Relaxed surfaces of Cd2ZnMgTe4 (I-4)

Miller indices refer to the conventional cell with roughly a = 6.4 Å, c = 12.9 Å. A slab's termination, or an adsorbate's site, needn't be the most stable one. Unless it was free, the lattice is the bulk crystal's, which may come from another functional.

A (110) slab (6 Cd, 3 Mg, 12 Te and 3 Zn atoms), relaxed in r2SCAN with the first 8 atoms held:
24
Lattice="7.8612 0 0 -2.6168 7.4129 0 0 0 25.8699" pbc="T T F"
Te 0.107 2.843 11.73
Cd 0 0 11.758
Zn 2.622 3.706 11.758
Te 2.599 6.366 11.785
Te 3.876 2.786 13.916
Mg 3.931 0 14.028
Cd -1.308 3.706 14.028
Te -1.332 6.537 14.14
Te -0.117 2.719 7.046
Te 2.667 6.611 6.998
Zn 7.506 0.258 7.808
Cd 2.256 3.97 7.783
Mg -1.264 3.664 9.396
Te -1.321 6.467 9.408
Cd 1.385 7.374 9.389
Te 3.954 2.793 9.655
Te 2.752 6.523 16.243
Te 0.013 2.647 16.305
Cd 2.682 3.668 16.377
Zn -2.57 7.377 16.378
Cd 3.574 0.289 18.01
Mg 6.184 3.951 18.021
Te -1.499 6.603 18.644
Te 3.811 2.907 18.846

A (110) slab (12 Cd, 6 Mg, 24 Te and 6 Zn atoms), relaxed in r2SCAN:
48
Lattice="9.0805 0 0 0 12.8351 0 0 0 28.0007" pbc="T T F"
Te 0.002 5.164 6.91
Te 4.758 11.737 6.893
Cd 3.577 9.714 8.051
Mg 0.079 2.947 8.274
Zn 8.633 6.192 9.143
Te 6.846 8.125 9.14
Zn 4.751 12.715 9.225
Te 2.303 1.527 9.285
Te 6.89 1.628 9.433
Te 2.178 7.915 9.49
Cd 4.658 6.73 9.999
Cd 0.061 0.182 10.22
Cd 2.127 3.129 11.605
Te 9.028 4.96 11.556
Cd 6.701 9.482 11.575
Te 4.558 11.382 11.556
Mg 2.422 9.568 11.728
Mg 6.907 3.158 11.765
Te 4.541 4.663 11.83
Te 0.028 10.987 12.024
Zn 4.53 6.272 13.938
Cd 4.545 0.047 14.002
Te 2.094 1.518 13.986
Te 6.992 1.501 14.029
Cd 9.076 6.465 13.998
Te 2.446 7.936 14.015
Te 6.629 7.919 13.971
Zn 0.011 12.69 14.063
Te 4.513 4.569 15.976
Mg 6.714 9.576 16.236
Te 0 11.081 16.17
Mg 2.118 3.151 16.273
Cd 6.92 3.064 16.426
Te 9.062 4.964 16.444
Cd 2.413 9.546 16.396
Te 4.593 11.377 16.444
Cd 4.479 6.6 17.781
Cd 8.963 0.312 18.002
Te 2.362 1.497 18.51
Te 6.73 8.045 18.568
Te 2.237 7.944 18.716
Zn 8.87 6.298 18.776
Te 6.775 1.708 18.861
Zn 4.988 12.61 18.858
Mg 4.461 9.365 19.727
Cd 0.963 3.296 19.949
Te 8.863 5.319 21.107
Te 4.538 11.581 21.091

A (102) slab (10 Cd, 5 Mg, 20 Te and 5 Zn atoms), relaxed in r2SCAN with the first 8 atoms held:
40
Lattice="6.4209 0 0 0 18.1562 0 0 0 23.6402" pbc="T T F"
Te 1.545 4.57 11.729
Cd 3.21 2.266 11.834
Mg 3.21 6.805 11.834
Te 1.704 9.152 11.827
Zn 3.21 11.344 11.834
Cd 3.21 15.883 11.834
Te 1.665 13.509 11.868
Te 1.507 18.145 11.911
Te 1.481 9.121 7.013
Te 1.543 13.733 7.089
Te 1.325 4.521 7.194
Te 1.542 18.029 7.151
Mg 2.766 11.396 7.807
Cd 2.757 2.25 7.881
Cd 2.756 6.806 7.856
Zn 2.746 15.871 7.888
Zn 0.046 4.54 9.487
Cd 0.081 9.083 9.456
Cd 0.059 13.612 9.483
Te 4.784 15.909 9.49
Mg 0.041 18.147 9.485
Te 4.947 2.341 9.584
Te 4.914 6.717 9.618
Te 4.767 11.338 9.668
Te 4.81 11.366 13.967
Te 4.902 2.17 14.116
Te 4.751 6.792 14.144
Te 4.954 15.96 14.078
Zn 0.054 0.005 14.179
Cd 0.067 4.532 14.197
Cd 0.06 9.064 14.19
Mg 0.055 13.608 14.198
Mg 2.771 2.279 15.827
Zn 2.756 6.806 15.798
Cd 2.749 11.284 15.823
Cd 2.756 15.894 15.789
Te 1.348 0.033 16.461
Te 1.59 4.634 16.562
Te 1.522 8.927 16.6
Te 1.441 13.593 16.604

A (001) slab (4 Cd, 2 Mg, 8 Te and 2 Zn atoms), relaxed in r2SCAN with the first 6 atoms held:
16
Lattice="6.4209 0 0 0 6.4209 0 0 0 27.2151" pbc="T T F"
Te 1.507 1.545 11.954
Te 4.914 4.875 11.954
Cd 3.21 0 13.608
Mg 0 3.21 13.608
Te 4.756 1.704 15.262
Te 1.665 4.717 15.262
Cd 0 3.21 8.62
Te 4.654 1.273 8.773
Te 1.767 5.148 8.773
Zn 0 0 10.368
Cd 3.21 3.21 10.372
Cd 0 0 16.982
Zn 3.21 3.21 16.956
Mg 3.21 0 17.351
Te 1.589 1.797 18.464
Te 4.832 4.624 18.464

A (103) slab (12 Cd, 6 Mg, 24 Te and 6 Zn atoms), relaxed in r2SCAN with the first 18 atoms held:
48
Lattice="12.0105 0 0 3.4326 12.3744 0 0 0 25.0611" pbc="T T F"
Cd 6.862 1.428 10.75
Cd 8.578 7.616 10.75
Te 9.504 2.423 11.099
Te 11.22 8.611 11.099
Mg 11.151 0.239 11.64
Mg 12.867 6.426 11.64
Te 1.762 1.075 12.094
Te 3.478 7.262 12.094
Zn 5.145 5.236 12.531
Zn 6.862 11.423 12.531
Te 7.597 6.16 12.989
Te 9.314 12.347 12.989
Cd 9.434 4.046 13.421
Cd 11.151 10.234 13.421
Te 12.013 5.099 13.94
Te 13.729 11.286 13.94
Cd 1.713 2.857 14.311
Cd 3.429 9.044 14.311
Te 4.48 7.238 7.218
Te 2.779 1.179 7.413
Cd 4.174 12.105 8.244
Te 10.467 12.328 8.289
Te 8.783 6.055 8.408
Mg 6.088 5.552 8.491
Mg 7.84 11.687 8.635
Te 12.81 4.932 9.298
Zn 11.754 10.513 9.452
Zn 10.33 4.38 9.561
Cd 4.319 8.37 9.636
Te 14.396 10.67 9.604
Cd 2.476 2.783 9.867
Te 5.156 3.677 10.365
Te 6.799 9.864 10.38
Te 6.134 9.99 14.645
Te 4.346 3.883 14.681
Mg 6.142 1.769 15.21
Mg 7.599 7.602 15.382
Zn 10.5 0.992 15.512
Te 10.34 8.468 15.521
Zn 12.561 6.959 15.616
Te 8.667 2.731 15.802
Cd 6.105 12.176 16.352
Cd 4.66 6.004 16.552
Te 0.69 1.656 16.679
Te 2.562 7.874 16.767
Cd 9.526 10.638 16.842
Te 5.079 0.575 17.6
Te 6.961 6.633 17.767
